Relaxed structures from a DFT study of acetone adsorbed on bare Rh(111)

They can include metastable forms and reference structures, such as a clean host or a free molecule. Learned potentials proposed many of the starting structures, and made any amorphous part.

A slab (C3H6ORh64), relaxed in r2SCAN+rVV10 with the first 32 atoms held:
74
Lattice="10.7142 0 0 -5.3571 9.2788 0 0 0 27" pbc="T T F"
Rh 0 1.546 5
Rh 2.679 1.546 5
Rh 5.357 1.546 5
Rh 8.036 1.546 5
Rh -1.339 3.866 5
Rh 1.339 3.866 5
Rh 4.018 3.866 5
Rh 6.696 3.866 5
Rh -2.679 6.186 5
Rh 0 6.186 5
Rh 2.679 6.186 5
Rh 5.357 6.186 5
Rh -4.018 8.506 5
Rh -1.339 8.506 5
Rh 1.339 8.506 5
Rh 4.018 8.506 5
Rh 1.339 0.773 7.187
Rh 4.018 0.773 7.187
Rh 6.696 0.773 7.187
Rh 9.375 0.773 7.187
Rh 0 3.093 7.187
Rh 2.679 3.093 7.187
Rh 5.357 3.093 7.187
Rh 8.036 3.093 7.187
Rh -1.339 5.413 7.187
Rh 1.339 5.413 7.187
Rh 4.018 5.413 7.187
Rh 6.696 5.413 7.187
Rh -2.679 7.732 7.187
Rh 0 7.732 7.187
Rh 2.679 7.732 7.187
Rh 5.357 7.732 7.187
Rh -0.002 0.003 9.336
Rh 8.034 0.002 9.331
Rh 1.332 2.33 9.341
Rh 4.011 2.321 9.334
Rh 6.693 2.323 9.334
Rh -2.677 4.645 9.327
Rh 2.67 4.643 9.336
Rh 5.355 4.641 9.333
Rh -0.004 4.653 9.338
Rh -1.335 6.954 9.341
Rh 1.335 6.96 9.332
Rh 4.017 6.965 9.332
Rh -2.678 9.275 9.34
Rh -0.006 9.275 9.335
Rh -1.341 2.351 9.373
Rh -3.995 6.948 9.374
Rh -0.013 1.549 11.492
Rh 2.662 1.548 11.49
Rh 5.345 1.544 11.487
Rh 8.021 1.532 11.489
Rh 6.639 3.845 11.481
Rh -1.386 3.86 11.549
Rh 1.345 3.859 11.494
Rh 4.003 3.866 11.485
Rh 2.671 6.194 11.484
Rh 5.324 6.19 11.49
Rh -4.031 8.509 11.492
Rh -1.352 8.53 11.491
Rh 1.332 8.51 11.483
Rh 4.009 8.508 11.488
Rh -2.719 6.164 11.552
Rh 0.026 6.209 11.586
O -1.78 5.169 13.193
C -0.617 5.848 13.54
H -1.63 7.766 13.745
H 0.553 4.024 13.755
C 0.356 4.964 14.291
C -0.912 7.132 14.287
H 1.3 5.482 14.458
H 0.002 7.701 14.459
H -0.077 4.692 15.264
H -1.368 6.891 15.257

A slab (C3H6ORh64), relaxed in r2SCAN+rVV10 with the first 32 atoms held:
74
Lattice="10.7142 0 0 -5.3571 9.2788 0 0 0 27" pbc="T T F"
Rh 0 1.546 5
Rh 2.679 1.546 5
Rh 5.357 1.546 5
Rh 8.036 1.546 5
Rh -1.339 3.866 5
Rh 1.339 3.866 5
Rh 4.018 3.866 5
Rh 6.696 3.866 5
Rh -2.679 6.186 5
Rh 0 6.186 5
Rh 2.679 6.186 5
Rh 5.357 6.186 5
Rh -4.018 8.506 5
Rh -1.339 8.506 5
Rh 1.339 8.506 5
Rh 4.018 8.506 5
Rh 1.339 0.773 7.187
Rh 4.018 0.773 7.187
Rh 6.696 0.773 7.187
Rh 9.375 0.773 7.187
Rh 0 3.093 7.187
Rh 2.679 3.093 7.187
Rh 5.357 3.093 7.187
Rh 8.036 3.093 7.187
Rh -1.339 5.413 7.187
Rh 1.339 5.413 7.187
Rh 4.018 5.413 7.187
Rh 6.696 5.413 7.187
Rh -2.679 7.732 7.187
Rh 0 7.732 7.187
Rh 2.679 7.732 7.187
Rh 5.357 7.732 7.187
Rh 2.676 0 9.335
Rh 5.352 0 9.334
Rh 8.029 0 9.333
Rh 10.709 0.003 9.334
Rh -1.343 2.325 9.334
Rh 1.333 2.325 9.334
Rh 4.013 2.322 9.335
Rh 6.691 2.323 9.336
Rh -2.68 4.644 9.335
Rh 2.671 4.642 9.333
Rh 5.351 4.643 9.336
Rh -4.019 6.962 9.334
Rh 4.007 6.961 9.337
Rh -0.005 4.653 9.357
Rh -1.337 6.958 9.354
Rh 1.323 6.957 9.358
Rh -0.008 1.548 11.491
Rh 2.67 1.552 11.49
Rh 5.35 1.553 11.491
Rh 8.028 1.551 11.492
Rh -1.354 3.858 11.484
Rh 1.339 3.85 11.484
Rh 4.015 3.867 11.489
Rh 6.687 3.869 11.491
Rh -2.708 6.188 11.484
Rh 2.692 6.193 11.486
Rh 5.35 6.192 11.49
Rh -4.03 8.512 11.49
Rh -1.355 8.53 11.485
Rh 1.337 8.527 11.482
Rh 4.013 8.514 11.491
Rh -0.004 6.187 11.595
O -0.297 6.269 13.678
H 2.358 6.599 13.937
H 2.003 4.883 14.027
C 1.874 5.832 14.567
C 0.427 6.14 14.671
H 2.37 5.782 15.534
H -1.25 6.516 15.938
C -0.188 6.301 16.02
H -0.028 5.391 16.605
H 0.322 7.108 16.555

A slab (C3H6ORh64), relaxed in rev-vdW-DF2 with the first 32 atoms held:
74
Lattice="10.7806 0 0 -5.3903 9.3363 0 0 0 27.1674" pbc="T T F"
Rh 0 1.556 5.031
Rh 2.696 1.556 5.031
Rh 5.39 1.556 5.031
Rh 8.086 1.556 5.031
Rh -1.347 3.89 5.031
Rh 1.347 3.89 5.031
Rh 4.043 3.89 5.031
Rh 6.737 3.89 5.031
Rh -2.696 6.224 5.031
Rh 0 6.224 5.031
Rh 2.696 6.224 5.031
Rh 5.39 6.224 5.031
Rh -4.043 8.559 5.031
Rh -1.347 8.559 5.031
Rh 1.347 8.559 5.031
Rh 4.043 8.559 5.031
Rh 1.347 0.778 7.232
Rh 4.043 0.778 7.232
Rh 6.737 0.778 7.232
Rh 9.433 0.778 7.232
Rh 0 3.112 7.232
Rh 2.696 3.112 7.232
Rh 5.39 3.112 7.232
Rh 8.086 3.112 7.232
Rh -1.347 5.447 7.232
Rh 1.347 5.447 7.232
Rh 4.043 5.447 7.232
Rh 6.738 5.447 7.232
Rh -2.696 7.78 7.232
Rh 0 7.78 7.232
Rh 2.696 7.78 7.232
Rh 5.39 7.78 7.232
Rh 8.083 0.003 9.392
Rh 10.777 0.004 9.396
Rh 1.339 2.344 9.399
Rh 4.035 2.336 9.394
Rh 6.734 2.338 9.394
Rh -1.351 2.365 9.431
Rh -2.696 4.673 9.389
Rh -0.005 4.681 9.4
Rh 2.686 4.673 9.395
Rh 5.386 4.671 9.393
Rh -4.022 6.992 9.432
Rh -1.344 6.998 9.403
Rh 1.342 7.004 9.394
Rh 4.04 7.008 9.392
Rh -2.696 9.334 9.398
Rh -0.006 9.334 9.394
Rh 8.071 1.542 11.561
Rh -0.012 1.559 11.564
Rh 2.679 1.557 11.562
Rh 5.378 1.554 11.559
Rh -1.392 3.886 11.618
Rh 1.354 3.881 11.561
Rh 4.027 3.891 11.558
Rh 6.682 3.87 11.551
Rh -2.732 6.205 11.622
Rh 2.688 6.231 11.557
Rh 5.358 6.228 11.562
Rh -4.055 8.562 11.564
Rh -1.361 8.583 11.559
Rh 1.339 8.563 11.555
Rh 4.035 8.561 11.561
Rh 0.025 6.247 11.658
O -1.789 5.201 13.275
C -0.622 5.881 13.633
H 0.562 4.051 13.836
H -1.626 7.815 13.835
C 0.35 4.989 14.386
C -0.918 7.165 14.386
H 1.297 5.513 14.573
H 0.005 7.729 14.577
H -0.098 4.702 15.357
H -1.392 6.917 15.355

A slab (C3H6ORh64), relaxed in vdW-DF2 with the first 32 atoms held:
74
Lattice="11.1738 0 0 -5.5869 9.6768 0 0 0 28.1583" pbc="T T F"
Rh 0 1.612 5.215
Rh 2.794 1.612 5.215
Rh 5.587 1.612 5.215
Rh 8.381 1.612 5.215
Rh -1.396 4.032 5.215
Rh 1.396 4.032 5.215
Rh 4.19 4.032 5.215
Rh 6.983 4.032 5.215
Rh -2.794 6.451 5.215
Rh 0 6.451 5.215
Rh 2.794 6.451 5.215
Rh 5.587 6.451 5.215
Rh -4.19 8.871 5.215
Rh -1.396 8.871 5.215
Rh 1.396 8.871 5.215
Rh 4.19 8.871 5.215
Rh 1.396 0.806 7.495
Rh 4.19 0.806 7.495
Rh 6.983 0.806 7.495
Rh 9.777 0.806 7.495
Rh 0 3.226 7.495
Rh 2.794 3.226 7.495
Rh 5.587 3.226 7.495
Rh 8.381 3.226 7.495
Rh -1.396 5.645 7.495
Rh 1.396 5.645 7.495
Rh 4.19 5.645 7.495
Rh 6.983 5.645 7.495
Rh -2.794 8.064 7.495
Rh 0 8.064 7.495
Rh 2.794 8.064 7.495
Rh 5.587 8.064 7.495
Rh 8.38 0.002 9.729
Rh 11.17 0.003 9.733
Rh 1.385 2.429 9.734
Rh 4.182 2.42 9.731
Rh 6.98 2.422 9.732
Rh -2.792 4.844 9.727
Rh 2.784 4.845 9.73
Rh 5.584 4.841 9.73
Rh -0.006 4.858 9.745
Rh -1.389 7.25 9.747
Rh 1.387 7.257 9.735
Rh 4.188 7.263 9.729
Rh -2.796 9.671 9.733
Rh -0.005 9.674 9.729
Rh -1.401 2.458 9.782
Rh -4.162 7.242 9.783
Rh -0.012 1.613 11.984
Rh 2.774 1.612 11.98
Rh 5.572 1.611 11.978
Rh 8.364 1.591 11.984
Rh -1.445 4.013 12.041
Rh 1.412 4.02 11.968
Rh 4.174 4.032 11.977
Rh 6.917 4.005 11.969
Rh -2.847 6.437 12.049
Rh 2.781 6.456 11.979
Rh 5.545 6.453 11.984
Rh -4.203 8.876 11.984
Rh -1.41 8.905 11.966
Rh 1.384 8.873 11.975
Rh 4.182 8.871 11.978
Rh 0.048 6.486 12.157
O -1.83 5.413 13.757
C -0.685 6.076 14.188
H 0.491 4.24 14.427
H -1.68 8.019 14.409
C 0.275 5.167 14.963
C -0.993 7.367 14.954
H 1.213 5.683 15.171
H -0.077 7.918 15.168
H -0.194 4.896 15.919
H -1.473 7.103 15.907
